Relaxed structures: NaGeP

Films of NaGeP with (11-20) faces were cut to different thicknesses. Each has the bulk's composition, and bare surfaces. Indices refer to the conventional cell of the ordered crystal (P63mc). The in-plane lattice was held at the bulk's, and all atoms relaxed.

NaGeP (P63mc), relaxed in HSE06:
{"group": "P6_3mc", "cell": {"a": 3.633, "c": 11.381}, "sites": [["Ge", "2a", 0, 0, 0.2893], ["Na", "2b", "1/3", "2/3", 0.9993], ["P", "2b", "1/3", "2/3", 0.6872]]}

NaGeP (P63mc), relaxed in r2SCAN+rVV10:
{"group": "P6_3mc", "cell": {"a": 3.632, "c": 11.191}, "sites": [["Ge", "2a", 0, 0, 0.2906], ["Na", "2b", "1/3", "2/3", 0.9988], ["P", "2b", "1/3", "2/3", 0.6865]]}

The (11-20) surface of NaGeP (P63mc), 3.6 Å film, relaxed in HSE06:
12
Lattice="11.3809 0 0 0 6.2919 0 0 0 14.8085" pbc="T T F"
P 3.715 1.034 6.531
Na 11.309 1.06 6.463
Na 5.619 5.232 6.463
P 9.405 5.258 6.531
Ge 2.323 2.68 7.299
Ge 8.013 3.612 7.299
Ge 8.013 0.466 7.51
Ge 2.323 5.826 7.51
Na 5.619 2.086 8.345
P 9.405 2.112 8.278
P 3.715 4.18 8.278
Na 11.309 4.206 8.345

The (11-20) surface of NaGeP (P63mc), 3.6 Å film, relaxed in PBEsol:
12
Lattice="11.3186 0 0 0 6.266 0 0 0 14.8085" pbc="T T F"
Na 11.244 1.075 6.435
Na 5.585 5.191 6.435
P 3.708 1.045 6.516
P 9.368 5.221 6.516
Ge 2.299 2.679 7.307
Ge 7.958 3.587 7.307
Ge 7.958 0.454 7.501
Ge 2.299 5.812 7.501
P 9.368 2.088 8.293
P 3.708 4.178 8.293
Na 5.585 2.058 8.374
Na 11.244 4.208 8.374

The (11-20) surface of NaGeP (P63mc), 3.6 Å film, relaxed in r2SCAN:
12
Lattice="11.2641 0 0 0 6.3111 0 0 0 14.8085" pbc="T T F"
Na 11.198 1.068 6.42
Na 5.566 5.243 6.42
P 3.683 1.049 6.539
P 9.315 5.262 6.539
Ge 2.288 2.716 7.275
Ge 7.92 3.595 7.275
Ge 7.92 0.439 7.534
Ge 2.288 5.872 7.534
P 9.315 2.106 8.27
P 3.683 4.205 8.27
Na 5.566 2.088 8.389
Na 11.198 4.223 8.389

The (11-20) surface of NaGeP (P63mc), 3.6 Å film, relaxed in r2SCAN+rVV10:
12
Lattice="11.1915 0 0 0 6.2898 0 0 0 14.8085" pbc="T T F"
Na 11.123 1.078 6.397
Na 5.527 5.212 6.397
P 3.665 1.058 6.528
P 9.261 5.232 6.528
Ge 2.27 2.726 7.269
Ge 7.866 3.564 7.269
Ge 7.866 0.419 7.54
Ge 2.27 5.87 7.54
P 9.261 2.087 8.28
P 3.665 4.203 8.28
Na 5.527 2.067 8.411
Na 11.123 4.223 8.411

The (11-20) surface of NaGeP (P63mc), 5.4 Å film, relaxed in HSE06:
18
Lattice="11.3809 0 0 0 6.2919 0 0 0 16.6171" pbc="T T F"
Na 0.453 0.379 6.188
Na 6.143 5.913 6.188
P 2.849 2.197 6.342
P 8.54 4.095 6.342
Ge 7.935 1.914 6.965
Ge 2.244 4.378 6.965
P 9.726 0.945 8.309
Ge 3.024 1.159 8.309
Na 5.436 2.949 8.309
Na 11.127 3.343 8.309
Ge 8.715 5.133 8.309
P 4.035 5.347 8.309
Ge 7.935 1.914 9.652
Ge 2.244 4.378 9.652
P 2.849 2.197 10.275
P 8.54 4.095 10.275
Na 0.453 0.379 10.429
Na 6.143 5.913 10.429

The (11-20) surface of NaGeP (P63mc), 5.4 Å film, relaxed in PBEsol:
18
Lattice="11.3186 0 0 0 6.266 0 0 0 16.6171" pbc="T T F"
Na 0.436 0.398 6.217
Na 6.095 5.868 6.217
P 2.825 2.189 6.334
P 8.485 4.077 6.334
Ge 7.916 1.891 6.953
Ge 2.257 4.375 6.953
P 9.714 0.956 8.309
Ge 2.968 1.128 8.309
Na 5.4 2.874 8.309
Na 11.059 3.392 8.309
Ge 8.627 5.138 8.309
P 4.055 5.31 8.309
Ge 7.916 1.891 9.664
Ge 2.257 4.375 9.664
P 2.825 2.189 10.283
P 8.485 4.077 10.283
Na 0.436 0.398 10.4
Na 6.095 5.868 10.4

The (11-20) surface of NaGeP (P63mc), 5.4 Å film, relaxed in r2SCAN:
18
Lattice="11.2641 0 0 0 6.3111 0 0 0 16.6171" pbc="T T F"
Na 0.432 0.377 6.185
Na 6.064 5.934 6.185
P 2.826 2.212 6.345
P 8.458 4.099 6.345
Ge 7.858 1.917 6.961
Ge 2.226 4.394 6.961
P 9.644 0.942 8.309
Ge 2.991 1.161 8.309
Na 5.378 2.956 8.309
Na 11.01 3.355 8.309
Ge 8.623 5.15 8.309
P 4.012 5.369 8.309
Ge 7.858 1.917 9.656
Ge 2.226 4.394 9.656
P 2.826 2.212 10.272
P 8.458 4.099 10.272
Na 0.432 0.377 10.432
Na 6.064 5.934 10.432

The (11-20) surface of NaGeP (P63mc), 5.4 Å film, relaxed in r2SCAN+rVV10:
18
Lattice="11.1915 0 0 0 6.2898 0 0 0 16.6171" pbc="T T F"
Na 0.414 0.377 6.173
Na 6.009 5.913 6.173
P 2.809 2.208 6.345
P 8.405 4.081 6.345
Ge 7.811 1.899 6.961
Ge 2.215 4.391 6.961
P 9.597 0.933 8.309
Ge 2.969 1.16 8.309
Na 5.35 2.946 8.309
Na 10.946 3.344 8.309
Ge 8.565 5.129 8.309
P 4.002 5.357 8.309
Ge 7.811 1.899 9.656
Ge 2.215 4.391 9.656
P 2.809 2.208 10.272
P 8.405 4.081 10.272
Na 0.414 0.377 10.444
Na 6.009 5.913 10.444

The (11-20) surface of NaGeP (P63mc), 7.2 Å film, relaxed in HSE06:
24
Lattice="11.3809 0 0 0 6.2919 0 0 0 18.4256" pbc="T T F"
Na 0.122 0.793 6.38
Na 5.812 5.499 6.38
P 3.505 0.977 6.499
P 9.196 5.315 6.499
Ge 2.27 2.834 7.019
Ge 7.961 3.458 7.019
P 9.387 2.047 8.184
P 3.697 4.245 8.184
Na 5.59 2.058 8.259
Na 11.28 4.234 8.259
Ge 8.129 0.036 8.373
Ge 2.439 6.255 8.373
Ge 2.439 3.11 10.052
Ge 8.129 3.182 10.052
P 3.697 1.099 10.241
Na 11.28 1.088 10.167
Na 5.59 5.204 10.167
P 9.387 5.193 10.241
Ge 7.961 0.312 11.407
Ge 2.27 5.98 11.407
P 9.196 2.169 11.927
P 3.505 4.122 11.927
Na 5.812 2.353 12.046
Na 0.122 3.939 12.046

The (11-20) surface of NaGeP (P63mc), 7.2 Å film, relaxed in PBEsol:
24
Lattice="11.3186 0 0 0 6.266 0 0 0 18.4256" pbc="T T F"
Na 0.129 0.796 6.37
Na 5.788 5.47 6.37
P 3.506 0.977 6.516
P 9.165 5.289 6.516
Ge 2.233 2.81 7.056
Ge 7.892 3.456 7.056
P 9.341 2.014 8.166
P 3.682 4.252 8.166
Na 5.561 2.051 8.287
Na 11.221 4.215 8.287
Ge 8.074 0.009 8.394
Ge 2.415 6.257 8.394
Ge 2.415 3.124 10.032
Ge 8.074 3.142 10.032
Na 11.221 1.082 10.139
Na 5.561 5.184 10.139
P 3.682 1.119 10.26
P 9.341 5.147 10.26
Ge 7.892 0.323 11.369
Ge 2.233 5.943 11.369
P 9.165 2.156 11.909
P 3.506 4.11 11.909
Na 5.788 2.337 12.055
Na 0.129 3.929 12.055

The (11-20) surface of NaGeP (P63mc), 7.2 Å film, relaxed in r2SCAN:
24
Lattice="11.2641 0 0 0 6.3111 0 0 0 18.4256" pbc="T T F"
Na 0.136 0.795 6.35
Na 5.768 5.516 6.35
P 3.462 0.993 6.506
P 9.094 5.319 6.506
Ge 2.227 2.853 7.022
Ge 7.859 3.458 7.022
P 9.304 2.05 8.172
P 3.672 4.262 8.172
Na 5.537 2.059 8.272
Na 11.169 4.252 8.272
Ge 8.04 0.04 8.374
Ge 2.408 6.271 8.374
Ge 2.408 3.115 10.051
Ge 8.04 3.196 10.051
Na 11.169 1.096 10.153
Na 5.537 5.215 10.153
P 3.672 1.106 10.254
P 9.304 5.205 10.254
Ge 7.859 0.302 11.403
Ge 2.227 6.009 11.403
P 9.094 2.163 11.92
P 3.462 4.148 11.92
Na 5.768 2.36 12.076
Na 0.136 3.951 12.076

The (11-20) surface of NaGeP (P63mc), 9.0 Å film, relaxed in HSE06:
30
Lattice="11.3809 0 0 0 6.2919 0 0 0 20.2341" pbc="T T F"
Na 0.096 0.814 6.362
P 3.544 0.976 6.404
P 9.235 5.316 6.404
Na 5.786 5.478 6.362
Ge 2.315 2.767 7.043
Ge 8.005 3.525 7.043
Na 5.576 2.05 8.229
Na 11.267 4.242 8.229
Ge 8.06 0.005 8.268
P 9.361 2.018 8.265
P 3.67 4.274 8.265
Ge 2.369 6.287 8.268
Na 0.078 1.037 10.117
P 3.533 1.001 10.117
Ge 8.148 3.134 10.117
Ge 2.458 3.158 10.117
Na 5.768 5.255 10.117
P 9.224 5.291 10.117
Ge 8.06 0.005 11.966
Na 5.576 2.05 12.005
P 9.361 2.018 11.969
Na 11.267 4.242 12.005
P 3.67 4.274 11.969
Ge 2.369 6.287 11.966
Ge 2.315 2.767 13.191
Ge 8.005 3.525 13.191
P 3.544 0.976 13.83
P 9.235 5.316 13.83
Na 0.096 0.814 13.872
Na 5.786 5.478 13.872

The (11-20) surface of NaGeP (P63mc), 9.0 Å film, relaxed in PBEsol:
30
Lattice="11.3186 0 0 0 6.266 0 0 0 20.2341" pbc="T T F"
Na 0.105 0.82 6.344
Na 5.765 5.446 6.344
P 3.508 0.962 6.404
P 9.168 5.304 6.404
Ge 2.29 2.751 7.116
Ge 7.949 3.515 7.116
Na 5.539 2.031 8.237
Na 11.198 4.235 8.237
Ge 2.339 0 8.278
Ge 7.998 0 8.278
P 9.343 1.985 8.269
P 3.683 4.281 8.269
Na 0.094 1.043 10.117
P 3.522 1.005 10.117
Ge 8.098 3.102 10.117
Ge 2.439 3.164 10.117
Na 5.753 5.223 10.117
P 9.181 5.261 10.117
Ge 2.339 0 11.956
Ge 7.998 0 11.956
Na 5.539 2.031 11.997
P 9.343 1.985 11.965
Na 11.198 4.235 11.997
P 3.683 4.281 11.965
Ge 2.29 2.751 13.118
Ge 7.949 3.515 13.118
P 3.508 0.962 13.83
P 9.168 5.304 13.83
Na 0.105 0.82 13.89
Na 5.765 5.446 13.89

The (11-20) surface of NaGeP (P63mc), 9.0 Å film, relaxed in r2SCAN:
30
Lattice="11.2641 0 0 0 6.3111 0 0 0 20.2341" pbc="T T F"
Na 0.095 0.832 6.33
Na 5.728 5.479 6.33
P 3.516 0.993 6.399
P 9.148 5.319 6.399
Ge 2.27 2.778 7.028
Ge 7.902 3.533 7.028
Na 5.531 2.058 8.231
Na 11.164 4.253 8.231
Ge 2.341 0.01 8.26
P 9.263 2.024 8.255
P 3.631 4.287 8.255
Ge 7.973 6.301 8.26
Na 0.079 1.048 10.117
P 3.513 1.013 10.117
Ge 8.056 3.145 10.117
Ge 2.424 3.166 10.117
Na 5.711 5.263 10.117
P 9.145 5.298 10.117
Ge 2.341 0.01 11.974
P 9.263 2.024 11.979
Na 5.531 2.058 12.004
P 3.631 4.287 11.979
Na 11.164 4.253 12.004
Ge 7.973 6.301 11.974
Ge 2.27 2.778 13.206
Ge 7.902 3.533 13.206
P 3.516 0.993 13.835
P 9.148 5.319 13.835
Na 0.095 0.832 13.904
Na 5.728 5.479 13.904

The (11-20) surface of NaGeP (P63mc), 9.0 Å film, relaxed in r2SCAN+rVV10:
30
Lattice="11.1915 0 0 0 6.2898 0 0 0 20.2341" pbc="T T F"
Na 0.107 0.822 6.311
Na 5.703 5.468 6.311
P 3.482 0.989 6.396
P 9.077 5.301 6.396
Ge 2.25 2.781 7.04
Ge 7.846 3.509 7.04
Na 5.492 2.042 8.235
Na 11.088 4.248 8.235
Ge 2.318 0.011 8.267
P 9.217 2.009 8.26
P 3.621 4.281 8.26
Ge 7.914 6.279 8.267
Na 0.085 1.046 10.117
P 3.493 1.015 10.117
Ge 8.002 3.124 10.117
Ge 2.406 3.166 10.117
Na 5.681 5.244 10.117
P 9.089 5.275 10.117
Ge 2.318 0.011 11.967
Na 5.492 2.042 11.999
P 9.217 2.009 11.975
Na 11.088 4.248 11.999
P 3.621 4.281 11.975
Ge 7.914 6.279 11.967
Ge 2.25 2.781 13.194
Ge 7.846 3.509 13.194
P 3.482 0.989 13.838
P 9.077 5.301 13.838
Na 0.107 0.822 13.923
Na 5.703 5.468 13.923
